Relaxed structures: Pnma LaLuO3(100) on P-4m2 Si3Ge(110) [diamond structure (100)]

2 cells of LaLuO3(100) on 3 of Si3Ge(110), with [001] along [001]; the film is strained by −1.1% and −4.9% in the plane and +2.8% along its normal. The learned potential PET-MAD placed the film on the substrate, for up to three pairs of terminations. DFT then relaxed up to 6 Å on each side of the interface, with the rest of the substrate held and the rest of the film rigid, and the same atoms of each slab alone.

The interface (27 Ge, 12 H, 28 La, 28 Lu, 84 O and 81 Si atoms), relaxed in r2SCAN+rVV10:
260
Lattice="0 5.496 0 -16.4109 0 0 0 0 60.48" pbc="T T F"
H -13.23 0.549 7.042
H -7.76 0.549 7.042
H -2.289 0.549 7.042
H -11.511 2.248 7.037
H -6.041 2.248 7.037
H -0.571 2.248 7.037
Si -12.373 1.404 7.909
Si -6.902 1.404 7.909
Si -1.432 1.404 7.909
H -15.636 4.768 8.288
H -10.165 4.768 8.288
H -4.695 4.768 8.288
H -14.447 3.562 8.423
H -8.977 3.562 8.423
H -3.507 3.562 8.423
Ge -11.011 0.074 9.271
Ge -5.541 0.074 9.271
Ge -0.071 0.074 9.271
Si -13.635 2.713 9.329
Si -8.165 2.713 9.329
Si -2.695 2.713 9.329
Si -15.063 1.402 10.643
Si -9.592 1.402 10.643
Si -4.122 1.402 10.643
Si -12.285 4.102 10.643
Si -6.815 4.102 10.643
Si -1.345 4.102 10.643
Si -16.404 2.755 12.023
Si -10.934 2.755 12.023
Si -5.463 2.755 12.023
Ge -13.682 5.493 12.007
Ge -8.211 5.493 12.007
Ge -2.741 5.493 12.007
Si -12.312 1.408 13.378
Si -6.842 1.408 13.378
Si -1.372 1.408 13.378
Si -15.037 4.09 13.388
Si -9.567 4.09 13.388
Si -4.097 4.09 13.388
Ge -10.941 0 14.751
Ge -5.47 0 14.751
Ge 0 0 14.751
Si -13.676 2.748 14.751
Si -8.205 2.748 14.751
Si -2.735 2.748 14.751
Si -15.043 1.401 16.119
Si -9.573 1.401 16.119
Si -4.103 1.401 16.119
Si -12.308 4.095 16.119
Si -6.838 4.095 16.119
Si -1.368 4.095 16.119
Ge -13.676 0 17.487
Ge -8.205 0 17.487
Ge -2.735 0 17.487
Si -10.941 2.748 17.487
Si -5.47 2.748 17.487
Si 0 2.748 17.487
Si -12.308 1.401 18.854
Si -6.838 1.401 18.854
Si -1.368 1.401 18.854
Si -15.043 4.095 18.854
Si -9.573 4.095 18.854
Si -4.103 4.095 18.854
Ge -10.941 0 20.222
Ge -5.47 0 20.222
Ge 0 0 20.222
Si -13.676 2.748 20.222
Si -8.205 2.748 20.222
Si -2.735 2.748 20.222
Si -15.043 1.401 21.589
Si -9.573 1.401 21.589
Si -4.103 1.401 21.589
Si -12.308 4.095 21.589
Si -6.838 4.095 21.589
Si -1.368 4.095 21.589
Ge -13.676 0 22.957
Ge -8.205 0 22.957
Ge -2.735 0 22.957
Si -10.941 2.748 22.957
Si -5.47 2.748 22.957
Si 0 2.748 22.957
Si -12.308 1.401 24.324
Si -6.838 1.401 24.324
Si -1.368 1.401 24.324
Si -15.043 4.095 24.324
Si -9.573 4.095 24.324
Si -4.103 4.095 24.324
Ge -10.941 0 25.692
Ge -5.47 0 25.692
Ge 0 0 25.692
Si -13.676 2.748 25.692
Si -8.205 2.748 25.692
Si -2.735 2.748 25.692
Si -15.015 1.387 26.985
Si -9.607 1.431 27.019
Si -12.275 4.063 27.04
Si -1.392 4.114 27.049
Si -6.877 4.12 27.133
Si -4.104 1.41 27.159
Si -16.391 2.716 28.278
Ge -13.661 5.475 28.321
Si -10.917 2.75 28.448
Ge -8.325 0.084 28.457
Ge -2.651 0.018 28.563
Si -5.516 2.78 28.563
Si -15.047 4.063 29.611
Si -12.288 1.328 29.737
Si -1.007 1.324 29.875
Si -7.067 1.517 29.94
Si -4.042 4.087 29.942
Si -9.709 4.196 29.886
Si -14.214 2.254 30.783
Si -8.007 3.305 31.23
Ge -16.296 5.199 31.273
Ge -11.181 5.467 31.369
Si -3.409 2.487 31.585
Si -1.129 2.991 31.595
Si -12.447 3.413 31.559
Si -6.839 5.388 31.598
Ge -4.373 0.212 31.665
O -8.429 2.885 32.844
O -0.349 2.637 33.113
O -11.966 2.819 33.066
O -3.964 2.82 33.172
La -14.397 1.848 33.808
La -6.119 1.836 33.804
Lu -8.173 4.628 34.194
Lu -0.053 4.588 34.191
Lu -12.186 4.634 34.303
Lu -4.064 4.621 34.3
O -2.037 5.17 34.326
O -14.326 4.069 34.41
O -10.181 5.177 34.416
La -10.148 1.908 34.489
La -2.106 1.898 34.619
O -6.148 4.037 34.6
O -12.774 0.902 35.301
O -7.741 0.91 35.312
O -15.896 0.799 35.366
O -4.6 0.859 35.416
O -8.598 3.595 36.05
O -0.395 3.551 36.037
O -11.888 3.625 36.093
O -3.63 3.576 36.125
O -10.244 1.31 36.92
La -14.355 4.696 36.852
La -6.154 4.694 36.903
O -2.037 1.266 36.985
Lu -16.386 1.839 37.248
Lu -12.291 1.859 37.239
Lu -8.186 1.865 37.24
Lu -4.105 1.845 37.283
O -14.346 2.471 37.525
O -6.147 2.464 37.569
La -10.214 4.535 37.565
La -2.018 4.497 37.587
O -15.9 0.11 38.428
O -12.783 0.13 38.42
O -7.747 0.118 38.418
O -4.594 0.129 38.464
O -11.796 2.882 39.099
O -8.7 2.874 39.1
O -3.591 2.882 39.099
O -0.494 2.874 39.1
La -14.337 1.75 39.928
La -6.132 1.75 39.928
O -10.236 5.235 40.006
O -2.031 5.235 40.006
Lu -16.39 4.604 40.298
Lu -12.289 4.603 40.298
Lu -8.185 4.604 40.298
Lu -4.083 4.603 40.298
O -14.341 3.976 40.593
O -6.136 3.976 40.593
La -10.239 1.965 40.665
La -2.033 1.965 40.665
O -15.877 0.842 41.489
O -12.776 0.835 41.489
O -7.672 0.842 41.489
O -4.57 0.835 41.489
O -11.778 3.59 42.168
O -8.677 3.583 42.167
O -3.572 3.59 42.168
O -0.471 3.583 42.167
La -14.341 4.714 42.993
La -6.136 4.714 42.993
O -10.237 1.229 43.063
O -2.032 1.229 43.063
Lu -16.39 1.856 43.357
Lu -12.288 1.855 43.358
Lu -8.184 1.856 43.357
Lu -4.082 1.855 43.358
O -14.338 2.49 43.652
O -6.133 2.49 43.652
La -10.236 4.496 43.728
La -2.03 4.496 43.728
O -15.897 0.134 44.558
O -12.803 0.127 44.557
O -7.692 0.134 44.558
O -4.598 0.127 44.557
O -11.796 2.882 45.222
O -8.7 2.874 45.223
O -3.591 2.882 45.222
O -0.494 2.874 45.223
La -14.337 1.75 46.051
La -6.132 1.75 46.051
O -10.236 5.235 46.129
O -2.031 5.235 46.129
Lu -16.39 4.604 46.422
Lu -12.289 4.603 46.422
Lu -8.185 4.604 46.422
Lu -4.083 4.603 46.422
O -14.341 3.976 46.716
O -6.136 3.976 46.716
La -10.239 1.965 46.788
La -2.033 1.965 46.788
O -15.877 0.842 47.612
O -12.776 0.835 47.612
O -7.672 0.842 47.612
O -4.57 0.835 47.612
O -11.778 3.59 48.291
O -8.677 3.583 48.29
O -3.572 3.59 48.291
O -0.471 3.583 48.29
La -14.334 4.71 49.089
La -6.129 4.71 49.089
O -10.23 1.229 49.209
O -2.024 1.229 49.209
Lu -16.379 1.872 49.502
Lu -12.286 1.872 49.501
Lu -8.174 1.872 49.502
Lu -4.081 1.872 49.501
O -14.332 2.5 49.823
O -6.127 2.5 49.823
La -10.228 4.465 49.896
La -2.023 4.465 49.896
O -15.917 0.094 50.647
O -7.712 0.094 50.647
O -12.751 0.098 50.651
O -4.545 0.098 50.651
O -11.729 2.963 51.3
O -8.728 2.96 51.302
O -3.524 2.963 51.3
O -0.523 2.96 51.302
La -14.331 1.823 52.316
La -6.126 1.823 52.316
O -10.229 5.052 52.442
O -2.023 5.052 52.442
Lu -16.296 4.705 52.497
Lu -12.369 4.707 52.498
Lu -8.09 4.705 52.497
Lu -4.163 4.707 52.498
La -10.229 1.837 52.864
La -2.024 1.837 52.864
O -14.331 4.016 52.886
O -6.125 4.016 52.886
O -16.253 1.126 53.423
O -12.412 1.125 53.427
O -8.047 1.126 53.423
O -4.206 1.125 53.427

The strained slab of Pnma LaLuO3(100) alone (28 La, 28 Lu and 84 O atoms), relaxed in r2SCAN+rVV10:
140
Lattice="0 5.496 0 -16.4109 0 0 0 0 33.6" pbc="T T F"
O -12.373 2.685 6.769
O -8.525 2.685 6.77
O -4.168 2.685 6.769
O -0.32 2.685 6.77
La -14.552 1.966 7.335
La -6.346 1.966 7.335
O -10.449 5.258 7.278
O -2.243 5.258 7.278
O -14.552 4.31 7.658
O -6.346 4.31 7.658
Lu -12.412 4.594 7.682
Lu -8.486 4.594 7.684
Lu -4.207 4.594 7.682
Lu -0.28 4.594 7.684
La -10.449 1.971 7.862
La -2.244 1.971 7.862
O -16.076 0.83 8.878
O -13.027 0.83 8.877
O -7.871 0.83 8.878
O -4.822 0.83 8.877
O -12.049 3.696 9.511
O -8.849 3.695 9.512
O -3.844 3.696 9.511
O -0.643 3.695 9.512
O -10.449 1.315 10.348
O -2.244 1.315 10.348
La -14.55 4.838 10.286
La -6.345 4.838 10.286
Lu -12.492 1.933 10.663
Lu -8.406 1.932 10.665
Lu -4.287 1.933 10.663
Lu -0.2 1.932 10.665
O -14.552 2.564 10.911
O -6.347 2.564 10.911
La -10.449 4.597 11.07
La -2.244 4.597 11.07
O -16.105 0.234 11.891
O -12.994 0.236 11.891
O -7.899 0.234 11.891
O -4.789 0.236 11.891
O -12.004 2.976 12.534
O -8.908 2.968 12.536
O -3.799 2.976 12.534
O -0.703 2.968 12.536
La -14.546 1.844 13.363
La -6.34 1.844 13.363
O -10.444 5.329 13.442
O -2.239 5.329 13.442
Lu -12.497 4.697 13.734
Lu -8.393 4.698 13.734
Lu -4.292 4.697 13.734
Lu -0.188 4.698 13.734
O -14.549 4.07 14.028
O -6.344 4.07 14.028
La -10.447 2.059 14.101
La -2.242 2.059 14.101
O -16.086 0.936 14.925
O -12.984 0.929 14.925
O -7.88 0.936 14.925
O -4.779 0.929 14.925
O -11.986 3.684 15.603
O -8.885 3.677 15.603
O -3.78 3.684 15.603
O -0.679 3.677 15.603
La -14.549 4.808 16.428
La -6.344 4.808 16.428
O -10.445 1.323 16.498
O -2.24 1.323 16.498
Lu -12.496 1.95 16.794
Lu -4.291 1.95 16.794
Lu -8.393 1.95 16.793
Lu -0.187 1.95 16.793
O -14.546 2.584 17.087
O -6.341 2.584 17.087
La -10.444 4.59 17.164
La -2.238 4.59 17.164
O -16.105 0.228 17.994
O -13.011 0.221 17.993
O -7.9 0.228 17.994
O -4.806 0.221 17.993
O -12.004 2.976 18.657
O -8.908 2.968 18.659
O -3.799 2.976 18.657
O -0.703 2.968 18.659
La -14.546 1.844 19.486
La -6.34 1.844 19.486
O -10.444 5.329 19.565
O -2.239 5.329 19.565
Lu -12.497 4.697 19.857
Lu -8.393 4.698 19.857
Lu -4.292 4.697 19.857
Lu -0.188 4.698 19.857
La -10.447 2.059 20.224
La -2.242 2.059 20.224
O -14.549 4.07 20.151
O -6.344 4.07 20.151
O -16.086 0.936 21.048
O -12.984 0.929 21.048
O -7.88 0.936 21.048
O -4.779 0.929 21.048
O -11.986 3.684 21.726
O -8.885 3.677 21.726
O -3.78 3.684 21.726
O -0.679 3.677 21.726
La -14.542 4.804 22.525
La -6.337 4.804 22.525
O -10.438 1.323 22.644
O -2.232 1.323 22.644
Lu -12.495 1.966 22.937
Lu -8.382 1.966 22.938
Lu -4.289 1.966 22.937
Lu -0.176 1.966 22.938
O -14.54 2.594 23.258
O -6.335 2.594 23.258
La -10.437 4.559 23.332
La -2.231 4.559 23.332
O -16.125 0.188 24.082
O -12.959 0.192 24.087
O -7.92 0.188 24.082
O -4.753 0.192 24.087
O -11.938 3.057 24.736
O -8.936 3.054 24.737
O -3.732 3.057 24.736
O -0.731 3.054 24.737
La -14.539 1.917 25.751
La -6.334 1.917 25.751
Lu -12.577 4.801 25.934
Lu -8.299 4.8 25.933
Lu -4.372 4.801 25.934
Lu -0.093 4.8 25.933
O -10.437 5.146 25.877
O -2.231 5.146 25.877
La -10.437 1.931 26.299
La -2.232 1.931 26.299
O -14.539 4.111 26.321
O -6.333 4.111 26.321
O -12.62 1.22 26.862
O -8.255 1.22 26.858
O -4.414 1.22 26.862
O -0.05 1.22 26.858
